Relaxed structures: amorphous Ge44Sb26S30

A learned potential made each cell by melting and quenching, and DFT then relaxed it at 0 K.

A cell of the glass, with its volume free (44 Ge, 30 S and 26 Sb atoms), relaxed in r2SCAN+rVV10:
100
Lattice="13.774 0 0 0 13.774 0 0 0 13.774" pbc="T T T"
Sb 9.002 10.854 0.164
Ge 2.694 11.455 0.206
S 9.486 1.214 0.354
S 6.117 0.095 0.701
S 2.812 1.394 0.791
Ge 6.423 7.987 0.843
S 11.9 5.437 1.017
Ge 5.044 11.868 1.023
Sb 5.457 3.98 1.109
Ge 8.265 13.244 1.085
S 12.849 1.463 1.157
Ge 10.426 7.39 1.307
Sb 4.241 6.651 1.525
S 1.494 4.352 1.657
Ge 11.981 11.316 1.698
Ge 1.063 2.14 1.942
S 12.163 8.858 2.075
Ge 1.738 10.378 2.284
Ge 13.62 5.578 2.657
Ge 0.506 8.107 2.7
S 7.152 4.053 2.925
S 0.055 11.64 3.129
Sb 7.516 8.707 3.191
S 8.826 13.494 3.237
Ge 5.15 11.741 3.433
Ge 12.546 0.612 3.459
Sb 9.283 6.492 3.775
S 4.118 0.006 3.943
S 11.177 2.744 3.943
S 0.854 1.527 4.026
Sb 5.498 6.9 4.237
Ge 3.213 10.559 4.27
Ge 7.25 12.526 4.508
Ge 6.037 3.11 4.629
Ge 12.136 4.868 4.687
Sb 10.452 10.783 4.674
S 3.892 3.849 4.807
Ge 5.87 0.72 5.138
Sb 11.2 7.988 5.174
Ge 3.538 8.412 5.326
Sb 0.85 7.787 5.475
Ge 2.24 12.539 5.507
S 8.321 11.106 5.898
Ge 10.871 2.115 6.067
S 0.025 4.112 6.13
S 9.081 0.892 6.373
S 12.651 0.886 6.647
S 7.039 3.514 6.678
Sb 0.656 10.393 6.676
Ge 11.838 10.925 6.928
Sb 3.478 5.002 6.996
Ge 6.091 5.715 7.104
S 10.512 3.919 7.343
Ge 5.793 1.571 7.445
Ge 4.222 9.337 7.564
Sb 3.902 12.057 7.67
Ge 10.819 7.639 7.824
S 6.395 8.706 7.759
S 2.063 1.525 7.906
Ge 12.653 4.316 8.048
Ge 11.694 13.098 8.012
Ge 3.869 2.764 8.358
Sb 6.785 13.025 8.45
Ge 9.433 0.17 8.546
S 10.805 9.791 8.595
Sb 13.282 6.876 8.778
S 3.026 8.13 9.039
Ge 1.004 9.256 9.171
Ge 2.237 13.465 9.263
Ge 9.154 6.47 9.386
Ge 6.827 5.517 9.493
Sb 7.658 10.057 9.515
Sb 13.014 2.349 9.919
Sb 13.411 13.127 10.026
Sb 10.16 2.121 10.332
Sb 2.216 5.121 10.7
Sb 7.083 3.148 10.825
S 10.447 5.196 10.755
S 1.513 10.812 10.799
Sb 4.141 3.001 10.995
S 5.779 6.864 11.022
Ge 11.962 6.805 11.114
Ge 8.855 8.169 11.102
Sb 5.45 10.607 11.248
Ge 3.567 0.338 11.266
Sb 6.4 13.402 11.297
Sb 9.287 12.08 11.376
S 10.945 8.667 11.845
Ge 2.97 9.713 12.161
Ge 10.575 0.363 12.326
Sb 0.567 3.465 12.294
Ge 7.408 6.871 12.65
Ge 2.969 7.026 12.653
Ge 13.218 5.82 12.927
Ge 13.07 13.491 12.898
Ge 1.933 13.688 13.084
Sb 7.905 4.335 13.344
S 0.814 7.512 13.441
S 13.029 11.278 13.405
Ge 6.431 10.229 13.666

A cell of the glass, with its volume free (44 Ge, 30 S and 26 Sb atoms), relaxed in r2SCAN+rVV10:
100
Lattice="13.6609 0 0 0 13.6609 0 0 0 13.6609" pbc="T T T"
Sb 10.42 4.035 0.032
S 4.915 10.232 0.022
Sb 0.459 0.233 0.054
Sb 4.307 0.735 0.076
S 12.99 10.089 0.386
S 4.23 6.488 0.577
Ge 1.037 4.131 0.882
S 8.008 6.607 0.907
Ge 9.95 7.775 0.939
Ge 0.186 6.419 1.287
Ge 3.003 10.094 1.257
Sb 7.665 11.369 1.389
Sb 12.764 2.394 1.482
Ge 2.498 7.555 1.483
S 8.132 1.619 1.733
Ge 6.374 0.188 1.865
S 2.969 3.453 1.883
S 9.822 12.159 2.379
Ge 12.432 10.329 2.691
S 3.645 11.418 2.99
S 5.962 8.712 3.089
S 12.969 12.54 3.078
Ge 5.665 6.471 3.408
S 0.817 9.328 3.528
Sb 10.186 8.275 3.567
S 3.15 6.919 3.657
Sb 10.747 4.545 3.79
Sb 12.931 6.431 3.814
S 5.531 0.584 3.945
Ge 13.545 2.221 4.001
Sb 3.232 4.409 4.123
S 8.905 6.181 4.063
Ge 7.74 9.17 4.335
Ge 9.525 13.425 4.302
S 1.659 0.828 4.409
Ge 2.139 10.845 4.556
Ge 0.671 4.394 4.774
S 7.412 11.304 4.825
S 7.702 3.187 4.995
Ge 0.435 12.591 5.048
Ge 7.37 0.947 5.218
Sb 11.281 1.68 5.311
S 5.954 6.364 5.982
Ge 0.756 8.368 5.956
S 10.298 12.23 6.237
S 2.804 9.605 6.263
Ge 10.871 9.839 6.307
Ge 7.676 7.873 6.442
Ge 2.529 1.946 6.481
Ge 5.695 11.258 6.526
Ge 11.165 4.709 6.613
S 13.126 10.194 6.724
Ge 12.29 13.34 6.687
S 11.394 7 6.926
Ge 13.644 4.312 7.14
Sb 8.419 4.098 7.186
S 0.497 2.127 7.618
Ge 6.928 0.638 7.699
S 6.337 9.287 7.732
Sb 3.147 13.224 7.736
Ge 4.768 7.484 7.779
Sb 9.392 1.568 8.234
S 7.056 12.147 8.204
Sb 1.712 6.022 8.269
Ge 9.538 7.369 8.275
S 10.207 9.805 8.599
Ge 6.215 4.31 8.883
Sb 3.583 3.718 8.972
Ge 4.833 1.151 9.124
Ge 12.436 12.926 9.164
S 6.334 6.524 9.39
Ge 1.176 13.57 9.565
Sb 10.604 4.881 9.704
Ge 0.835 9.123 9.719
Ge 12.126 10.418 9.842
Ge 10.993 0.895 10.533
Ge 0.669 6.024 10.754
S 8.953 12.063 10.801
Sb 11.924 7.133 10.887
Sb 7.293 2.838 11.013
Sb 1.882 11.308 11.042
Sb 4.652 10.527 11.237
Sb 12.127 3.182 11.42
Sb 5.53 13.273 11.448
Sb 1.964 1.492 11.589
Ge 3.929 4.465 11.558
Ge 8.837 4.875 11.649
S 8.059 8.833 11.6
S 1.542 7.953 11.669
Sb 4.801 7.01 11.822
Ge 10.769 11.117 11.87
Ge 1.57 4.142 12.129
Ge 7.434 6.791 12.399
Ge 7.909 12.872 12.627
Sb 11.334 13.451 13
Ge 8.95 1.428 13.262
Sb 5.59 3.336 13.26
Ge 9.302 9.711 13.261
Ge 11.762 6.417 13.492
Ge 1.189 11.246 13.651

A cell of the glass, with its volume free (44 Ge, 30 S and 26 Sb atoms), relaxed in r2SCAN+rVV10:
100
Lattice="13.7401 0 0 0 13.7401 0 0 0 13.7401" pbc="T T T"
Sb 11.686 4.875 0.045
S 5.744 6.209 0.266
Ge 3.711 9.435 0.414
Ge 0.035 11.171 0.361
Sb 8.232 6.846 0.537
S 2.098 0.941 0.602
S 4.917 11.285 0.849
Sb 11.232 0.443 1.06
Ge 0.357 7.622 1.083
Ge 11.453 10.558 1.062
Sb 5.3 3.31 1.225
Sb 0.688 4.947 1.467
Ge 1.592 9.683 1.543
S 5.505 0.785 1.59
Ge 8.981 1.802 1.717
Ge 4.555 7.511 1.665
Ge 6.804 10.425 1.825
Sb 11.69 8.111 2.134
S 10.343 12.003 2.492
Ge 3.338 0.112 2.584
S 12.505 1.594 2.852
Ge 7.279 0.426 3.062
S 5.97 8.586 3.091
S 2.705 2.275 3.218
Sb 2.68 6.551 3.285
Ge 7.892 7.065 3.449
Ge 9.39 3.372 3.596
S 10.633 5.275 3.572
Ge 1.357 10.543 3.793
S 0.638 12.668 3.802
S 7.262 4.028 3.991
Ge 6.859 11.886 4.041
S 9.106 8.992 4.078
S 13.186 9.386 4.272
Ge 11.641 0.789 4.747
Ge 10.709 12.193 4.745
Ge 6.501 2.045 4.842
Ge 4.023 2.253 4.998
S 4.504 5.962 4.959
S 3.115 10.202 5.064
S 9.936 2.147 5.421
S 8.629 12.258 5.548
Ge 11.139 6.058 5.724
Sb 0.015 6.756 5.681
Ge 11.861 10.299 5.899
Ge 10.07 8.417 6.031
Ge 0.939 13.149 6.028
Ge 3.541 4.293 6.225
S 13.235 1.177 6.27
S 5.182 13.016 6.295
Ge 3.234 0.465 6.565
S 7.515 6.362 6.582
S 6.376 9.548 6.728
Sb 1.014 4.374 6.939
Ge 5.373 7.208 6.98
Ge 2.175 9.534 7.102
Ge 6.864 2.608 7.257
Sb 13.687 11.228 7.646
Sb 10.902 4.175 7.651
Ge 8.42 9.128 7.837
Ge 8.231 4.598 7.888
Ge 5.528 11.418 7.895
Ge 4.747 3.519 8.244
Sb 13.429 7.812 8.407
S 7.619 0.883 8.478
S 3.353 11.159 8.466
Sb 9.435 11.417 8.813
Ge 1.717 6.076 8.879
Sb 3.437 1.337 9.12
Ge 3.878 7.391 9.188
Sb 0.698 2.283 9.405
Sb 11.161 6.382 9.471
Ge 7.607 5.625 10.1
Ge 8.099 8.085 10.08
Sb 6.912 11.995 10.138
Ge 7.48 2.309 10.32
Sb 4.977 5.155 10.316
S 9.875 2.714 10.526
Sb 1.778 10.528 10.538
Ge 1.112 4.574 10.749
Sb 10.411 9.42 10.669
S 11.861 13.384 10.711
Sb 6.152 9.438 11.288
Ge 13.551 0.873 11.521
Ge 12.795 5.701 11.469
Sb 2.961 8.203 11.779
S 2.888 12.27 11.885
Ge 10.403 0.982 11.99
S 13.369 10.044 12.118
S 7.234 0.965 12.237
Sb 8.982 4.682 12.248
Ge 0.333 7.775 12.352
Sb 3.674 2.299 12.774
Sb 2.547 4.928 12.949
Sb 9.649 11.084 12.872
S 12.429 2.223 13.017
Ge 1.138 13.131 12.975
Ge 7.734 9.368 13.507
Ge 7.576 2.758 13.605
S 10.886 7.314 13.634

A cell of the glass, with its volume free (44 Ge, 30 S and 26 Sb atoms), relaxed in r2SCAN+rVV10:
100
Lattice="13.7884 0 0 0 13.7884 0 0 0 13.7884" pbc="T T T"
S 6.075 1.799 0.04
Ge 13.324 4.545 0.14
S 4.587 12.407 0.134
Sb 3.91 6.698 0.187
S 8.334 12.725 0.237
Ge 2.038 4.685 0.292
Ge 4.766 10.023 0.267
Ge 13.113 8.862 0.895
Ge 8.123 8.647 1.413
Ge 10.049 10.181 1.516
Ge 0.224 11.103 1.468
S 0.849 7.319 1.564
Ge 2.673 1.36 1.889
S 6.255 9.74 2.033
Ge 5.157 1.436 2.115
Ge 7.535 4.803 2.152
Sb 11.774 5.183 2.229
Sb 9.696 3.09 2.336
Ge 8.535 0.068 2.374
S 11.47 8.686 2.409
Sb 12.393 13.123 2.393
Ge 1.931 3.623 2.539
S 2.083 10.46 2.719
Ge 10.069 11.992 3.162
Sb 6.091 12.968 3.263
Ge 5.784 3.487 3.356
Ge 1.739 8.28 3.408
Sb 4.165 7.133 3.528
S 1.786 0.19 3.572
Sb 7.862 7.072 3.624
Ge 13.524 3.871 3.764
Ge 3.654 4.56 3.962
S 10.172 7.129 4.65
Ge 2.593 12.01 4.677
S 9.531 0.664 5.029
Sb 13.442 8.176 5.077
S 0.337 5.684 5.227
Ge 7.245 0.416 5.316
Sb 13.434 1.603 5.36
S 10.265 3.868 5.548
S 0.333 11.869 5.582
Sb 6.886 3.015 5.789
S 7.903 9.997 5.786
Sb 9.874 11.545 5.918
Sb 4.863 8.074 6.19
Ge 3.331 3.958 6.323
Ge 9.869 5.865 6.484
S 3.11 9.715 6.794
Sb 4.066 13.7 6.765
Ge 9.457 2.097 6.897
Ge 1.186 2.946 7.016
S 7.764 6.56 7.003
Ge 1.154 8.683 7.227
Ge 4.878 2.386 7.363
Ge 13.741 5.069 7.444
Sb 11.175 9.367 7.492
Ge 3.872 5.991 7.557
Ge 11.782 1.564 7.665
Ge 0.255 12.287 7.822
Sb 6.702 13.219 7.799
Ge 7.413 10.601 7.912
S 11.983 13.15 8.199
Ge 1.65 6.603 8.328
Sb 11.545 6.281 8.556
Ge 13.506 10.014 8.669
Ge 2.21 13.651 8.67
S 6.081 8.9 8.808
S 8.562 3.947 8.864
S 1.49 2 9.038
Ge 7.528 6.033 9.19
Ge 5.137 5.447 9.624
Sb 9.501 10.327 9.656
S 11.771 2.251 9.899
Sb 5.028 2.788 10.058
Ge 10.668 4.208 10.176
Sb 8.839 0.352 10.372
Ge 7.688 2.769 10.644
S 2.935 12.966 10.636
Sb 9.226 7.554 10.698
Sb 4.672 9.58 10.667
Sb 1.441 6.665 10.926
S 6.588 13.193 11.007
Ge 4.065 7.002 11.248
Sb 0.456 9.367 11.168
Sb 0.632 13.192 11.867
S 12.328 5.549 12.123
Ge 9.034 4.279 12.189
Sb 11.926 8.059 12.415
S 6.531 9.698 12.401
S 2.627 3.121 12.538
Ge 9.84 0.342 12.888
Ge 7.594 7.678 12.913
Ge 6.341 13.466 13.191
S 10.936 10.794 13.278
Ge 1.452 1.436 13.453
Sb 6.389 5.28 13.485
Ge 11.944 12.943 13.519
S 9.844 2.592 13.596
S 1.579 11.649 13.554
S 13.151 2.288 13.772

A cell of the glass, with its volume free (44 Ge, 30 S and 26 Sb atoms), relaxed in r2SCAN+rVV10:
100
Lattice="13.6626 0 0 0 13.6626 0 0 0 13.6626" pbc="T T T"
Sb 9.879 12.78 0.068
S 3.716 13.409 0.064
Sb 6.819 6.821 0.17
Ge 9.77 4.975 0.297
Sb 12.759 10.864 0.262
Ge 7.35 13.628 0.638
Ge 2.537 2.93 0.657
Sb 8.776 8.936 0.755
S 7.023 2.233 1.126
Sb 13.6 13.431 1.405
S 10.573 3.054 1.547
S 0.986 4.395 1.555
Ge 1.951 6.474 1.733
Sb 4.442 5.616 2.383
Sb 4.901 10.556 2.498
S 2.914 1.898 2.667
Ge 10.243 6.663 2.719
Ge 13.418 10.022 2.747
Ge 6.389 12.772 2.806
Ge 8.672 2.325 2.894
Sb 1.752 11.835 2.918
S 9.771 0.223 2.953
S 8.268 5.416 3.021
Ge 5.001 1.182 3.311
Sb 7.69 9.89 3.262
Ge 0.729 7.86 3.446
S 11.778 5.066 3.794
Sb 11.697 11.395 4.305
Ge 8.488 12.434 4.28
S 5.817 2.976 4.532
Ge 5.394 7.113 4.541
Sb 13.475 1.638 4.678
Ge 3.827 4.119 4.672
S 9.636 7.979 4.7
Ge 13.08 6.433 4.933
Ge 7.847 6.595 4.91
S 1.993 8.682 5.219
Sb 4.454 9.558 5.218
Sb 9.833 3.494 5.377
Sb 0.473 12.594 5.402
Sb 3.791 13.511 5.372
Ge 2.302 2.161 5.655
S 1.059 5.269 5.936
S 4.594 5.73 6.186
Ge 11.481 10.061 6.585
Ge 11.936 7.658 6.705
Sb 6.275 0.128 6.842
Ge 8.693 1.471 6.811
Sb 6.893 10.992 6.895
Ge 12.17 1.522 7.041
Ge 2.246 6.976 7.023
S 10.453 0.007 7.082
Sb 8.134 5.051 7.078
S 11.367 3.591 7.326
Ge 9.348 10.322 7.831
Ge 9.993 6.767 7.903
S 8.304 8.286 7.87
S 1.912 1.83 8.015
S 12.91 11.021 8.04
S 0.023 7.464 8.204
Ge 4.683 1.574 8.694
Ge 13.564 1.575 9.147
Ge 8.257 1.952 9.241
Ge 2.169 3.982 9.168
Ge 13.504 9.365 9.447
Ge 5.86 10.685 9.41
S 6.287 3.026 9.72
Sb 4.941 6.626 9.666
S 13.509 3.802 9.754
Ge 4.761 12.905 9.848
S 2.42 12.275 9.883
S 10.794 6.598 9.995
S 9.706 3.36 10.199
Ge 9.848 10.464 10.252
S 7.869 13.644 10.282
Ge 4.314 9.081 10.431
Ge 2.011 10.045 10.587
Ge 11.501 8.632 10.735
Sb 10.464 13.001 10.799
S 3.068 2.566 10.906
Ge 7.604 9.758 10.888
Ge 0.745 0.008 11.032
Sb 7.488 7.03 11.005
S 12.919 12.037 11.31
S 1.625 6.453 11.482
Ge 3.86 6.272 12.095
Sb 5.675 0.164 12.217
Ge 6.361 2.782 12.171
Ge 8.831 3.295 12.277
Ge 0.032 3.865 12.274
S 12.429 1.826 12.449
Ge 4.081 3.845 12.51
S 11.785 5.305 12.707
Sb 6.952 10.717 13.222
Ge 1.71 0.741 13.275
Ge 1.051 7.625 13.329
Sb 11.989 7.742 13.297
Sb 4.737 8.816 13.281
Sb 1.86 10.168 13.26
Ge 10.362 1.687 13.363

A cell of the glass, with its volume free (44 Ge, 30 S and 26 Sb atoms), relaxed in r2SCAN+rVV10:
100
Lattice="13.7751 0 0 0 13.7751 0 0 0 13.7751" pbc="T T T"
Ge 1 2.337 0.19
Sb 4.382 4.289 0.307
Ge 7.606 6.795 0.475
S 2.369 10.654 0.488
Ge 11.243 1.632 0.893
S 7.518 1.661 0.927
Sb 8.157 9.33 0.957
S 13.391 0.755 1.087
Sb 5.639 10.556 1.343
Ge 11.563 11.529 1.309
S 13.103 4.055 1.403
Ge 3.112 0.886 1.58
Ge 13.223 6.429 1.604
Ge 2.058 8.813 1.785
Ge 6.412 3.413 1.9
Ge 2.175 12.274 2.041
S 10.485 13.414 2.239
Sb 10.706 9.122 2.273
Ge 7.691 5.419 2.528
Ge 8.276 0.341 2.635
Ge 13.62 11.799 2.713
S 3.981 5.979 2.963
Ge 10.357 2.987 3.189
Sb 13.598 9.199 3.238
Ge 6.445 12.573 3.202
Ge 4.764 0.699 3.502
Ge 13.64 3.838 3.59
S 9.618 5.184 3.593
Ge 6.098 9.069 3.686
Ge 3.631 9.211 3.67
S 1.71 2.631 3.903
S 5.587 2.769 3.888
S 0.612 5.933 3.935
Ge 5.979 6.523 3.94
S 3.131 11.442 4.03
S 8.851 1.612 4.37
S 12 3.086 4.841
Ge 13.481 12.769 4.949
Ge 2.781 5.606 4.968
Sb 10.224 10.823 5.175
Ge 1.173 0.924 5.346
S 2.797 8.127 5.569
Sb 7.586 11.961 5.575
Ge 3.605 0.618 5.731
Ge 0.689 8.989 5.748
Sb 8.112 7.98 5.908
Sb 11.264 13.303 6.299
S 11.275 7.003 6.411
Sb 5.976 9.797 6.489
Sb 6.079 6.067 6.71
Sb 1.031 11.389 6.834
S 3.689 2.611 7.049
Sb 7.505 3.529 7.116
S 0.548 5.176 7.054
Ge 13.379 7.202 7.089
S 4.294 12.792 7.15
S 0.278 1.65 7.279
Sb 10.258 9.01 7.561
Sb 8.24 13.618 8.069
Sb 12.374 11.616 8.386
Ge 5.487 2.39 8.512
Ge 1.954 2.319 8.679
Ge 5.655 13.677 8.753
Sb 11.212 3.254 8.917
S 8.725 11.324 8.944
S 2.801 9.516 9.085
Ge 6.679 10.218 9.09
S 13.209 7.894 9.23
Ge 0.865 4.676 9.275
Ge 8.705 4.111 9.456
S 2.616 6.021 9.896
Ge 2.108 0.107 9.998
Sb 9.212 6.671 10.036
Ge 1.524 7.946 10.094
Ge 13.426 13.404 10.073
S 4.592 3.553 10.204
Ge 5.405 11.867 10.456
Ge 7.188 8.322 10.66
Ge 11.863 1.409 10.77
Ge 12.61 4.75 10.826
Sb 2.843 11.314 10.808
Sb 8.326 0.485 11.068
S 5.171 7.602 11.319
Sb 11.068 9.52 11.327
Ge 7.982 3.073 11.564
S 13.429 2.732 11.817
S 13.702 12.206 12.003
Sb 8.436 10.226 12.084
S 2.487 0.591 12.214
Ge 5.576 2.94 12.173
S 0.927 8.58 12.158
Ge 10.502 0.304 12.503
Ge 11.574 11.814 12.592
Ge 9.365 6.148 12.674
Sb 6.476 12.747 12.757
S 9.598 3.897 12.97
Ge 4.565 0.812 13.179
Sb 11.498 7.623 13.51
Sb 1.681 6.838 13.759
Sb 5.026 7.14 13.764
